Relaxed structures from a DFT study of the aqueous equilibrium [Ga(H2PO4)(H2O)5]²⁺ + H2PO4⁻ ⇌ [Ga(H2PO4)2(H2O)4]⁺ + H2O; ligand, in any protonation state: phosphate

They can include metastable forms and fragments. Learned potentials proposed many of the starting structures.

A dissolved species (1 Ga, 12 H, 12 O and 2 P atoms, charge +1, singlet), relaxed in B3LYP-D4 in a continuum of water:
27
pbc="F F F"
Ga 0.871 -0.19 -0.495
O 1.113 -0.646 1.369
P -0.058 -0.69 2.359
O 0.396 -1.43 3.675
O -0.357 0.788 2.861
O -1.28 -1.373 1.822
O -0.589 1.018 -0.046
P -2.012 1.025 -0.634
O -2.678 2.436 -0.334
O -2.039 0.683 -2.09
O -2.903 0.083 0.261
O -0.274 -1.885 -0.656
O 2.123 1.393 -0.409
O 2.513 -1.26 -0.979
O 0.511 0.043 -2.469
H 1.204 -1.093 4.101
H -0.524 1.392 2.109
H -2.432 3.136 -0.963
H -2.375 -0.485 0.897
H -0.808 -1.98 0.172
H -0.89 -1.954 -1.406
H 1.72 2.255 -0.611
H 2.94 1.334 -0.934
H 2.772 -1.92 -0.312
H 2.472 -1.729 -1.832
H 1.036 0.74 -2.899
H -0.455 0.307 -2.556

A dissolved species (1 Ga, 12 H, 12 O and 2 P atoms, charge +1, singlet), relaxed in B3LYP-D4 in a continuum of water:
27
pbc="F F F"
Ga 0.782 -0.19 -0.592
O 1.117 -0.62 1.27
P -0.02 -0.686 2.297
O 0.491 -1.409 3.602
O -0.337 0.788 2.803
O -1.244 -1.399 1.804
O -0.677 0.99 -0.097
P -2.12 0.981 -0.636
O -2.796 2.375 -0.284
O -2.195 0.667 -2.095
O -2.959 0.007 0.276
O -0.439 -1.821 -0.748
O 2.036 1.401 -0.615
O 2.343 -1.336 -1.154
O 0.367 0.064 -2.551
H 1.305 -1.053 4.001
H -0.545 1.383 2.054
H -2.589 3.09 -0.911
H -2.398 -0.537 0.905
H 0.004 -2.634 -1.045
H -0.831 -2.004 0.142
H 1.694 2.188 -0.154
H 2.927 1.238 -0.258
H 2.822 -1.065 -1.956
H 3.013 -1.506 -0.469
H 0.857 0.788 -2.978
H -0.607 0.298 -2.61

A dissolved species (1 Ga, 12 H, 12 O and 2 P atoms, charge +1, singlet), relaxed in B3LYP-D4 in a continuum of water:
27
pbc="F F F"
Ga -0.736 0.523 0.289
O -0.603 -1.167 1.211
P 0.572 -2.145 1.12
O 0.323 -3.237 0.005
O 0.567 -3.015 2.447
O 1.894 -1.495 0.849
O -0.003 -0.209 -1.337
P 1.221 0.259 -2.137
O 2.498 -0.42 -1.514
O 1.313 1.75 -2.233
O 1.185 -0.433 -3.569
O -0.781 2.313 -0.656
O -2.602 0.087 -0.35
O 1.036 1.067 1.163
O -1.623 1.367 1.91
H -0.542 -3.684 0.033
H 0.613 -2.504 3.274
H 2.322 -0.883 -0.64
H 0.605 0.009 -4.213
H -0.716 3.1 -0.088
H -0.009 2.339 -1.295
H -3.187 -0.334 0.303
H -3.107 0.823 -0.74
H 1.523 1.8 0.751
H 1.637 0.281 1.174
H -1.025 1.848 2.509
H -2.376 1.96 1.736

A dissolved species (1 Ga, 12 H, 12 O and 2 P atoms, charge +1, singlet), relaxed in B3LYP-D4 in a continuum of water:
27
pbc="F F F"
Ga 0.402 0.808 -0.06
O -0.714 0.378 1.468
P -1.903 -0.575 1.606
O -2.796 -0.412 0.31
O -1.54 -2.002 1.883
O -2.823 -0.105 2.807
O 1.384 -0.906 0.008
P 0.978 -2.289 -0.456
O -0.002 -2.171 -1.657
O 2.203 -3.167 -0.887
O 0.373 -3.152 0.679
O -0.873 0.159 -1.359
O 1.794 1.409 -1.447
O -0.378 2.702 -0.18
O 1.724 1.558 1.288
H -2.22 -0.164 -0.483
H -0.927 2.876 -0.965
H 1.475 2.027 -2.127
H 2.287 2.293 0.989
H 2.73 -2.823 -1.631
H -3.149 0.81 2.748
H -0.412 -2.704 1.19
H 1.333 1.832 2.136
H 0.253 3.44 -0.117
H 2.215 0.671 -1.92
H -0.973 0.722 -2.141
H -0.44 -1.215 -1.684

A dissolved species with 12 outer waters (1 Ga, 36 H, 24 O and 2 P atoms, charge +1, singlet), relaxed in B3LYP-D4 in a continuum of water:
63
pbc="F F F"
Ga 0.077 -0.013 -0.072
O -0.573 -0.063 1.756
P -2.043 -0.171 2.21
O -2.082 -0.876 3.61
O -2.613 1.267 2.494
O -2.888 -0.964 1.244
O -1.443 1.042 -0.695
P -2.528 0.771 -1.746
O -3.175 2.153 -2.137
O -1.995 0.048 -2.958
O -3.702 -0.004 -1.049
O -0.8 -1.817 -0.357
O 0.993 1.757 0.248
O 1.759 -0.95 0.438
O 0.659 -0.06 -2.071
H -1.527 -0.407 4.324
H -2.301 2.033 1.9
H -2.512 2.755 -2.599
H -3.45 -0.367 -0.134
H -1.037 -2.13 -1.291
H -1.641 -1.806 0.16
H 1.209 2.23 -0.596
H 1.809 1.681 0.805
H 2.242 -1.372 -0.32
H 2.39 -0.377 0.947
H 0.991 0.847 -2.317
H -0.173 -0.157 -2.593
O 2.962 0.947 1.891
H 3.901 1.18 1.932
H 2.666 0.764 2.821
O -1.536 -2.601 -2.732
H -0.799 -2.853 -3.31
H -1.785 -1.685 -3.005
O 0.936 -2.062 3.305
H 1.512 -2.697 2.815
H 0.45 -1.561 2.624
O -1.317 1.482 -5.191
H -0.466 1.162 -5.526
H -1.549 0.876 -4.446
O -0.631 0.346 5.386
H 0.293 0.407 5.041
H -0.928 1.263 5.493
O 2.579 -2.095 -1.84
H 2.013 -1.441 -2.297
H 3.457 -2.031 -2.245
O 1.201 2.561 -2.306
H 0.382 2.98 -2.671
H 1.951 2.989 -2.746
O 2.467 -3.937 1.994
H 3.358 -3.613 1.792
H 2.014 -4.003 1.115
O -1.2 3.442 -3.357
H -1.305 4.354 -3.669
H -1.186 2.863 -4.167
O 1.928 0.2 4.303
H 2.588 0.08 5.003
H 1.688 -0.719 3.992
O -1.841 3.181 0.931
H -1.005 3.565 1.238
H -1.587 2.553 0.215
O 1.097 -4.028 -0.388
H 1.673 -3.522 -0.996
H 0.374 -3.398 -0.203

A dissolved species with 12 outer waters (1 Ga, 36 H, 24 O and 2 P atoms, charge +1, singlet), relaxed in B3LYP-D4 in a continuum of water:
63
pbc="F F F"
Ga -0.053 -0.242 0.496
O -1.236 -0.944 1.865
P -2.085 -2.198 2.026
O -2.969 -2.335 0.689
O -1.352 -3.467 2.321
O -3.151 -1.922 3.15
O 1.28 -1.601 0.857
P 1.467 -3.032 0.335
O 0.725 -3.297 -0.95
O 3.017 -3.283 0.177
O 1.075 -4.045 1.473
O -1.007 -1.395 -0.919
O 1.235 0.479 -0.886
O -1.396 1.176 -0.053
O 0.617 0.982 1.895
H -2.404 -2.127 -0.098
H -1.683 1.059 -1.01
H 0.893 0.857 -1.738
H 1.299 1.647 1.595
H 3.357 -2.59 -0.462
H -3.481 -0.97 3.137
H 0.142 -3.867 1.829
H -0.127 1.45 2.379
H -1.074 2.086 0.046
H 1.981 -0.143 -1.117
H -1.325 -0.882 -1.708
H -0.406 -2.158 -1.173
O 0.43 1.533 -3.269
H 0.597 2.488 -3.327
H 0.936 1.148 -4.003
O 3.751 -0.09 1.535
H 2.981 -0.65 1.316
H 3.42 0.823 1.417
O -3.826 0.627 2.852
H -4.179 0.554 1.932
H -4.553 0.983 3.386
O 2.58 2.402 0.868
H 2.333 2.204 -0.052
H 2.717 3.38 0.937
O -1.431 2.067 3.189
H -2.271 1.577 3.026
H -1.62 2.983 2.937
O -4.691 -0.059 0.297
H -5.612 -0.331 0.435
H -4.175 -0.89 0.368
O -4.659 0.728 -2.408
H -4.699 0.491 -1.451
H -5.027 1.624 -2.461
O -1.987 0.464 -2.497
H -1.401 0.967 -3.094
H -2.944 0.646 -2.677
O 2.984 5.078 1.205
H 3.32 5.546 0.424
H 2.165 5.546 1.435
O 3.255 -1.217 -1.514
H 4.138 -0.783 -1.505
H 3.069 -1.611 -2.393
O 5.539 -0.071 -0.589
H 5.73 0.861 -0.772
H 4.965 -0.062 0.218
O 1.994 -2.791 -3.377
H 1.345 -2.397 -3.98
H 1.487 -3.006 -2.56
